Relaxed structures from a DFT study of W substituting for Al at the Σ3 (111)[1-10] symmetric tilt grain boundary in CsCl-type IrAl

They can include metastable forms and reference structures, such as a clean host or a free molecule. Learned potentials proposed many of the starting structures, and made any amorphous part.

A slab (Al63Ir64W), relaxed in r2SCAN with the first 20 atoms held:
128
Lattice="8.4672 0 0 4.2336 7.3328 0 0 0 40.12" pbc="T T F"
Al 5.289 1.839 17.598
Al 9.523 1.839 17.598
Al 7.406 5.506 17.598
Al 11.639 5.506 17.598
Ir 3.172 3.061 18.259
Ir 7.406 3.061 18.259
Ir 5.289 6.728 18.259
Ir 9.523 6.728 18.259
Al 3.172 0.617 19.563
Al 7.406 0.617 19.563
Al 5.289 4.283 19.563
Al 9.523 4.283 19.563
Ir 3.172 3.061 20.841
Ir 7.406 3.061 20.841
Ir 5.289 6.728 20.841
Ir 9.523 6.728 20.841
Al 5.289 1.839 21.519
Al 9.523 1.839 21.519
Al 7.406 5.506 21.519
Al 11.639 5.506 21.519
W 3.173 3.053 5.534
Ir 7.407 0.613 6.45
Ir 3.173 0.763 6.463
Ir 5.157 4.205 6.46
Ir 9.656 4.205 6.459
Al 7.407 5.5 6.93
Al 5.359 1.798 7.026
Al 9.455 1.798 7.026
Al 11.64 5.58 7.022
Ir 7.407 3.116 8.005
Ir 5.339 6.696 8.005
Ir 9.474 6.696 8.005
Ir 3.173 3.057 8.097
Al 7.407 0.615 8.842
Al 3.173 0.596 8.91
Al 5.306 4.29 8.907
Al 9.507 4.29 8.907
Ir 1.074 1.847 9.745
Ir 5.272 1.847 9.745
Ir 3.173 5.482 9.744
Ir 7.407 5.503 9.755
Al 7.407 3.053 10.541
Al 5.285 6.728 10.541
Al 9.528 6.728 10.541
Al 3.173 3.059 10.658
Ir 7.406 0.615 11.444
Ir 3.173 0.606 11.484
Ir 5.297 4.286 11.484
Ir 9.516 4.286 11.484
Al 5.294 1.835 12.317
Al 9.519 1.835 12.317
Al 7.407 5.504 12.319
Al 11.64 5.509 12.317
Ir 3.173 3.06 13.192
Ir 7.406 3.054 13.169
Ir 5.284 6.729 13.169
Ir 9.528 6.729 13.169
Al 3.173 0.613 14.064
Al 7.406 0.616 14.054
Al 5.292 4.284 14.064
Al 9.52 4.284 14.064
Ir 5.29 1.838 14.89
Ir 9.522 1.838 14.89
Ir 7.406 5.505 14.887
Ir 11.64 5.505 14.89
Al 3.173 3.061 15.772
Al 7.406 3.059 15.762
Al 5.288 6.728 15.762
Al 9.525 6.728 15.762
Ir 3.173 0.616 16.581
Ir 7.406 0.618 16.578
Ir 5.291 4.285 16.582
Ir 9.521 4.285 16.582
Ir 3.172 0.617 22.524
Ir 7.406 0.617 22.523
Ir 5.289 4.283 22.524
Ir 9.523 4.283 22.524
Al 3.172 3.06 23.343
Al 7.406 3.06 23.338
Al 5.289 6.726 23.338
Al 9.522 6.726 23.338
Ir 5.289 1.837 24.216
Ir 9.522 1.837 24.216
Ir 7.406 5.504 24.218
Ir 11.639 5.504 24.216
Al 3.172 0.617 25.048
Al 7.406 0.615 25.048
Al 5.287 4.28 25.048
Al 9.525 4.28 25.048
Ir 3.172 3.058 25.936
Ir 7.406 3.06 25.925
Ir 5.29 6.724 25.925
Ir 9.521 6.724 25.925
Al 5.287 1.837 26.79
Al 9.525 1.837 26.79
Al 7.406 5.502 26.796
Al 11.639 5.499 26.79
Ir 3.172 0.619 27.635
Ir 7.406 0.613 27.633
Ir 5.284 4.276 27.635
Ir 9.528 4.276 27.635
Al 7.406 3.06 28.499
Al 5.292 6.722 28.499
Al 9.52 6.722 28.499
Al 3.172 3.057 28.571
Ir 5.297 1.829 29.352
Ir 9.515 1.829 29.352
Ir 7.406 5.501 29.364
Ir 11.639 5.511 29.352
Al 3.172 0.618 30.242
Al 5.285 4.276 30.242
Al 9.527 4.276 30.242
Al 7.406 0.612 30.273
Ir 7.406 3.034 31.006
Ir 5.269 6.734 31.009
Ir 9.542 6.734 31.009
Ir 3.172 3.057 31.101
Al 1.081 1.851 32.128
Al 5.263 1.851 32.128
Al 3.172 5.47 32.13
Al 7.406 5.502 32.133
Ir 3.172 0.563 32.697
Ir 5.334 4.305 32.696
Ir 9.477 4.305 32.696
Ir 7.406 0.613 32.79
Al 7.406 3.06 33.576
Al 5.292 6.718 33.578
Al 9.519 6.718 33.578
